Relaxed structures: Pna21 ZnSiN2(010) on F-43m BN(100)

1 cell of ZnSiN2(010) on 4 of BN(100), with [001] along [01-1]; the film is strained by +1.7% and −2.4% in the plane and +0.5% along its normal. The learned potential PET-MAD placed the film on the substrate, for up to three pairs of terminations. DFT then relaxed up to 6 Å on each side of the interface, with the rest of the substrate held and the rest of the film rigid, and the same atoms of each slab alone.

The interface (32 B, 56 N, 12 Si and 12 Zn atoms), relaxed in r2SCAN+rVV10:
112
Lattice="0 5.1061 0 -5.1061 0 0 0 0 46.08" pbc="T T F"
B -0.003 0.002 6.938
B -2.556 2.555 6.938
N -2.554 1.286 7.319
N -0.001 1.27 7.322
N -2.554 3.823 7.322
N -0.001 3.839 7.319
B -3.83 1.277 8.226
B -1.276 1.277 8.227
B -3.829 3.831 8.227
B -1.277 3.83 8.226
N -3.817 0 9.134
N -1.289 0 9.133
N -3.842 2.553 9.133
N -1.264 2.553 9.134
B -2.552 0.001 10.041
B 0 0 10.04
B -5.105 2.554 10.041
B -2.553 2.553 10.04
N -2.553 1.276 10.93
N 0 1.276 10.93
N -2.553 3.83 10.93
N 0 3.83 10.93
B -3.83 1.276 11.833
B -1.276 1.276 11.833
B -3.83 3.83 11.833
B -1.276 3.83 11.833
N -3.83 0 12.736
N -1.276 0 12.736
N -3.83 2.553 12.736
N -1.276 2.553 12.736
B -2.553 0 13.638
B 0 0 13.638
B -2.553 2.553 13.638
B 0 2.553 13.638
N -2.553 1.276 14.541
N 0 1.276 14.541
N -2.553 3.83 14.541
N 0 3.83 14.541
B -3.83 1.276 15.444
B -1.276 1.276 15.444
B -3.83 3.83 15.444
B -1.276 3.83 15.444
N -3.83 0 16.346
N -1.276 0 16.346
N -3.83 2.553 16.346
N -1.276 2.553 16.346
B -0.012 0.003 17.244
B -0.012 2.552 17.248
B -2.541 5.105 17.248
B -2.541 2.557 17.25
N -0.015 1.264 18.148
N -2.539 3.834 18.15
N -0.015 3.845 18.14
N -2.536 1.276 18.159
B -3.825 1.297 19.013
B -3.84 3.82 18.999
B -1.277 1.267 19.105
B -1.264 3.799 19.093
N -3.856 2.598 19.848
N -3.812 0.019 19.906
N -1.228 2.55 20.007
N -1.278 5.079 20.091
B -5.04 2.366 20.615
B -2.592 4.949 20.681
Si -4.789 0.044 21.551
Zn -2.693 2.484 21.586
N -4.776 1.706 21.836
N -3.044 4.546 21.983
N -0.495 4.507 23.015
Zn -0.382 2.532 23.406
Si -2.106 5.046 23.356
N -2.226 1.677 23.48
N -2.764 4.229 24.728
Zn -4.636 5.04 24.824
Si -2.873 2.477 24.873
N -4.521 1.976 25.071
N -1.973 1.988 26.289
Zn -2.077 5.048 26.449
Si -0.319 2.485 26.462
N -0.215 4.234 26.602
N -4.771 1.674 27.844
Zn -2.911 2.49 28.023
Si -4.673 5.035 28.009
N -3.019 4.541 28.18
N -0.466 4.541 29.419
Zn -0.358 2.49 29.576
Si -2.12 5.035 29.589
N -2.218 1.674 29.753
N -2.768 4.228 30.983
Si -2.865 2.482 31.147
Zn -4.628 5.043 31.16
N -4.519 1.988 31.317
N -1.967 1.988 32.557
Si -0.313 2.482 32.727
Zn -2.075 5.043 32.714
N -0.215 4.227 32.891
N -4.771 1.674 34.12
Zn -2.914 2.491 34.286
Si -4.671 5.033 34.286
N -3.016 4.54 34.444
N -0.458 4.545 35.701
Zn -0.379 2.496 35.807
Si -2.117 5.036 35.852
N -2.238 1.681 36.014
N -2.766 4.231 37.252
Si -2.876 2.488 37.429
Zn -4.586 5.052 37.501
N -4.522 1.971 37.599
Si -0.481 2.716 38.705
N -1.982 1.971 38.813
Zn -1.866 0.053 38.875
N -0.212 4.257 39.173

The strained slab of Pna21 ZnSiN2(010) alone (24 N, 12 Si and 12 Zn atoms), relaxed in r2SCAN+rVV10:
48
Lattice="0 5.1061 0 -5.1061 0 0 0 0 30.72" pbc="T T F"
N -4.774 1.715 6.551
Zn -3.102 2.598 6.84
N -3.009 4.526 6.907
Si -4.508 0.168 7.005
N -0.462 4.527 8.119
Zn -0.401 2.502 8.22
Si -2.109 5.041 8.288
N -2.221 1.676 8.474
N -2.747 4.232 9.707
Si -2.869 2.483 9.87
Zn -4.605 5.047 9.915
N -4.529 1.991 10.026
N -1.971 1.986 11.282
Si -0.314 2.478 11.44
Zn -2.071 5.045 11.435
N -0.212 4.226 11.609
N -4.767 1.674 12.837
Zn -2.907 2.49 13.015
Si -4.67 5.035 13.002
N -3.015 4.541 13.172
N -0.462 4.541 14.411
Zn -0.354 2.49 14.568
Si -2.116 5.035 14.581
N -2.214 1.674 14.746
N -2.764 4.228 15.975
Si -2.862 2.482 16.14
Zn -4.624 5.043 16.153
N -4.516 1.988 16.31
N -1.963 1.988 17.549
Si -0.309 2.482 17.719
Zn -2.071 5.043 17.706
N -0.211 4.227 17.884
N -4.767 1.674 19.113
Zn -2.91 2.491 19.278
Si -4.668 5.033 19.279
N -3.012 4.54 19.437
N -0.454 4.545 20.694
Zn -0.375 2.496 20.799
Si -2.113 5.036 20.844
N -2.234 1.681 21.006
N -2.762 4.231 22.244
Si -2.872 2.488 22.421
Zn -4.582 5.052 22.493
N -4.519 1.971 22.591
Si -0.477 2.716 23.698
N -1.978 1.971 23.806
Zn -1.862 0.053 23.867
N -0.208 4.257 24.165

The interface (32 B, 56 N, 12 Si and 12 Zn atoms), relaxed in r2SCAN+rVV10:
112
Lattice="0 5.1061 0 -5.1061 0 0 0 0 46.08" pbc="T T F"
B -0.003 0.002 6.928
B -2.556 2.555 6.928
N -2.554 1.286 7.309
N -0.001 1.27 7.312
N -2.554 3.823 7.312
N -0.001 3.839 7.309
B -3.83 1.277 8.216
B -1.276 1.277 8.216
B -3.829 3.831 8.216
B -1.277 3.83 8.216
N -3.817 0 9.123
N -1.289 0 9.123
N -3.842 2.553 9.123
N -1.264 2.553 9.123
B -2.552 0.001 10.03
B 0 0 10.03
B -5.105 2.554 10.03
B -2.553 2.553 10.03
N -2.553 1.276 10.92
N 0 1.276 10.92
N -2.553 3.83 10.92
N 0 3.83 10.92
B -3.83 1.276 11.822
B -1.276 1.276 11.822
B -3.83 3.83 11.822
B -1.276 3.83 11.822
N -3.83 0 12.725
N -1.276 0 12.725
N -3.83 2.553 12.725
N -1.276 2.553 12.725
B -2.553 0 13.628
B 0 0 13.628
B -2.553 2.553 13.628
B 0 2.553 13.628
N -2.553 1.276 14.53
N 0 1.276 14.53
N -2.553 3.83 14.53
N 0 3.83 14.53
B -3.83 1.276 15.433
B -1.276 1.276 15.433
B -3.83 3.83 15.433
B -1.276 3.83 15.433
N -3.83 0 16.336
N -1.276 0 16.336
N -3.83 2.553 16.336
N -1.276 2.553 16.336
B -5.098 0 17.232
B -5.096 2.552 17.234
B -2.564 2.556 17.241
B -2.562 5.103 17.24
N -5.094 1.27 18.132
N -2.567 1.281 18.148
N -5.095 3.838 18.129
N -2.565 3.827 18.145
B -1.276 1.29 19.002
B -1.263 3.823 19.003
B -3.834 1.255 19.085
B -3.848 3.808 19.079
N -1.298 0.032 19.874
N -1.238 2.586 19.888
N -3.876 2.551 19.993
N -3.84 5.079 20.042
B -0.037 2.347 20.617
B -2.536 4.985 20.656
Zn -2.467 2.595 21.551
Si -0.411 5.071 21.561
N -0.214 1.663 21.896
N -2.089 4.581 21.922
N -4.81 4.229 22.964
Si -4.727 2.519 23.28
N -3.078 2.033 23.45
Zn -3.073 0.013 23.455
N -0.521 2.022 24.677
Si -2.176 2.522 24.85
Zn -0.428 5.065 24.774
N -2.257 4.255 25.065
N -2.822 1.711 26.25
Zn -4.684 2.525 26.424
Si -2.927 5.073 26.427
N -4.588 4.58 26.568
N -2.025 4.578 27.823
Zn -2.133 2.527 27.981
Si -0.37 5.072 27.993
N -0.273 1.711 28.158
N -4.829 4.264 29.387
Si -4.731 2.519 29.552
Zn -2.969 5.08 29.565
N -3.077 2.025 29.722
N -0.523 2.024 30.961
Si -2.178 2.519 31.131
Zn -0.415 5.08 31.118
N -2.276 4.264 31.296
N -2.825 1.711 32.525
Zn -4.686 2.527 32.703
Si -2.923 5.072 32.69
N -4.577 4.578 32.86
N -2.025 4.578 34.099
Zn -2.132 2.53 34.246
Si -0.37 5.073 34.272
N -0.275 1.715 34.426
N -4.836 4.272 35.672
Si -4.734 2.523 35.819
Zn -2.98 5.085 35.795
N -3.073 2.031 35.976
N -0.524 2.019 37.233
Si -2.171 2.497 37.407
Zn -0.458 5.088 37.465
N -2.262 4.249 37.573
Si -3.209 0.05 38.662
N -2.872 1.682 38.752
Zn -4.578 2.667 38.88
N -4.642 4.542 39.179

The strained slab of Pna21 ZnSiN2(010) alone (24 N, 12 Si and 12 Zn atoms), relaxed in r2SCAN+rVV10:
48
Lattice="0 5.1061 0 -5.1061 0 0 0 0 30.72" pbc="T T F"
N -2.099 4.552 6.514
Zn -2.041 2.67 6.815
N -0.325 1.687 6.942
Si -0.659 0.054 7.02
N -4.818 4.253 8.119
Zn -3.011 5.094 8.236
Si -4.729 2.5 8.284
N -3.079 2.02 8.464
N -0.521 2.036 9.72
Si -2.183 2.526 9.879
Zn -0.425 5.09 9.899
N -2.283 4.272 10.03
N -2.832 1.716 11.272
Si -2.926 5.076 11.427
Zn -4.69 2.533 11.453
N -4.581 4.579 11.605
N -2.03 4.583 12.842
Zn -2.138 2.531 12.999
Si -0.376 5.077 13.011
N -0.278 1.716 13.176
N -4.834 4.268 14.405
Si -4.736 2.523 14.57
Zn -2.974 5.085 14.583
N -3.082 2.029 14.74
N -0.529 2.029 15.979
Si -2.183 2.523 16.149
Zn -0.421 5.084 16.136
N -2.281 4.268 16.314
N -2.831 1.716 17.543
Zn -4.691 2.531 17.721
Si -2.929 5.077 17.708
N -4.583 4.583 17.878
N -2.03 4.583 19.117
Zn -2.138 2.534 19.264
Si -0.375 5.078 19.29
N -0.281 1.72 19.444
N -4.841 4.277 20.69
Si -4.739 2.528 20.837
Zn -2.985 5.089 20.813
N -3.078 2.035 20.995
N -0.529 2.024 22.251
Si -2.176 2.502 22.425
Zn -0.463 5.092 22.483
N -2.268 4.253 22.591
Si -3.214 0.054 23.681
N -2.877 1.687 23.77
Zn -4.583 2.671 23.898
N -4.648 4.547 24.197

The interface (32 B, 56 N, 12 Si and 12 Zn atoms), relaxed in r2SCAN+rVV10:
112
Lattice="0 5.1061 0 -5.1061 0 0 0 0 48" pbc="T T F"
N -2.555 1.281 7.442
N -0.002 3.834 7.442
B -3.549 1.277 8.395
B -1.563 1.278 8.395
B -4.116 3.831 8.395
B -0.996 3.83 8.395
N -3.83 0 9.22
N -1.278 0 9.22
N -3.831 2.553 9.22
N -1.277 2.553 9.22
B 0 0.021 10.144
B 0 2.533 10.145
B -2.553 2.574 10.144
B -2.553 5.086 10.145
N -2.554 1.277 11.025
N -0.001 1.276 11.035
N -2.554 3.829 11.035
N -0.001 3.83 11.025
B -3.83 1.276 11.934
B -1.276 1.276 11.934
B -3.83 3.83 11.934
B -1.276 3.83 11.934
N -3.83 0 12.837
N -1.276 0 12.837
N -3.83 2.553 12.837
N -1.276 2.553 12.837
B -2.553 0 13.74
B 0 0 13.74
B -2.553 2.553 13.74
B 0 2.553 13.74
N -2.553 1.276 14.642
N 0 1.276 14.642
N -2.553 3.83 14.642
N 0 3.83 14.642
B -3.83 1.276 15.545
B -1.276 1.276 15.545
B -3.83 3.83 15.545
B -1.276 3.83 15.545
N -3.83 0 16.447
N -1.276 0 16.447
N -3.83 2.553 16.447
N -1.276 2.553 16.447
B -2.553 0 17.35
B 0 0 17.35
B -2.553 2.553 17.35
B 0 2.553 17.35
N -0.006 1.276 18.242
N -2.549 1.276 18.253
N -2.551 3.832 18.258
N -0.001 3.829 18.252
B -3.819 1.278 19.128
B -1.291 1.279 19.157
B -3.828 3.827 19.16
B -1.277 3.828 19.174
N -3.833 0.007 20.046
N -3.835 2.541 20.038
N -1.278 2.576 20.082
N -1.264 5.084 20.086
B -5.082 0.26 20.787
B -5.096 2.34 20.776
B -2.577 5.066 21.114
B -2.59 2.537 21.154
N -5.064 1.331 21.772
N -2.667 3.801 21.841
N -2.53 1.228 21.996
Si -1.139 1.036 22.993
Zn -3.952 4.16 23.131
N -0.66 4.597 23.484
N -0.874 1.979 24.452
Si -1.333 3.635 24.697
Zn -3.988 1.854 24.785
N -3.078 3.651 24.92
Zn -1.341 0.978 26.23
N -0.546 4.196 26.166
Si -3.908 4.312 26.294
N -3.399 0.867 26.434
N -3.408 3.413 27.704
Si -3.904 1.76 27.863
Zn -1.362 3.509 27.851
N -0.543 1.643 28.008
N -3.094 1.097 29.246
Si -1.349 1 29.411
Zn -3.91 4.344 29.424
N -0.855 4.452 29.581
N -0.855 1.898 30.821
Zn -3.91 1.79 30.978
Si -1.349 3.552 30.991
N -3.094 3.65 31.155
N -0.542 4.2 32.385
Si -3.903 4.298 32.549
Zn -1.357 0.955 32.562
N -3.408 0.846 32.719
N -3.409 3.4 33.959
Si -3.902 1.745 34.129
Zn -1.357 3.508 34.116
N -0.541 1.647 34.293
N -3.094 1.097 35.522
Si -1.347 0.998 35.688
Zn -3.912 4.346 35.688
N -0.854 4.449 35.846
N -0.859 1.89 37.103
Zn -3.916 1.811 37.209
Si -1.35 3.55 37.254
N -3.101 3.671 37.416
N -0.545 4.198 38.653
Si -3.908 4.309 38.831
Zn -1.366 0.912 38.903
N -3.391 0.849 39.001
Si -4.136 1.913 40.107
N -3.391 3.414 40.215
Zn -1.473 3.298 40.276
N -0.571 1.644 40.575
